Relaxed surfaces of RbGa4Co14Fe12 (P4/mmm)

Miller indices refer to the conventional cell with roughly a = 4.0 Å, c = 26.1 Å. A slab's termination, or an adsorbate's site, needn't be the most stable one. Unless it was free, the lattice is the bulk crystal's, which may come from another functional.

A (001) slab (14 Co, 12 Fe, 4 Ga and 1 Rb atoms, net moment 61.1 μB), relaxed in r2SCAN with the first 22 atoms held:
31
Lattice="4.0186 0 0 0 4.0186 0 0 0 38.9152" pbc="T T F"
Co 0 0 12.253
Co 2.009 2.009 12.253
Fe 2.009 0 13.657
Fe 0 2.009 13.657
Co 0 0 15.079
Co 2.009 2.009 15.079
Fe 2.009 0 16.495
Fe 0 2.009 16.495
Co 0 0 17.913
Co 2.009 2.009 17.913
Fe 2.009 0 19.331
Fe 0 2.009 19.331
Co 0 0 20.747
Co 2.009 2.009 20.747
Fe 2.009 0 22.169
Fe 0 2.009 22.169
Co 0 0 23.574
Co 2.009 2.009 23.574
Fe 2.009 0 25.012
Fe 0 2.009 25.012
Co 0 0 26.37
Co 2.009 2.009 26.365
Ga 2.009 0 7.987
Ga 0 2.009 7.987
Co 0 0 9.444
Co 2.009 2.009 9.444
Fe 2.009 0 10.822
Fe 0 2.009 10.822
Ga 2.009 0 27.884
Ga 0 2.009 27.884
Rb 0 0 30.86
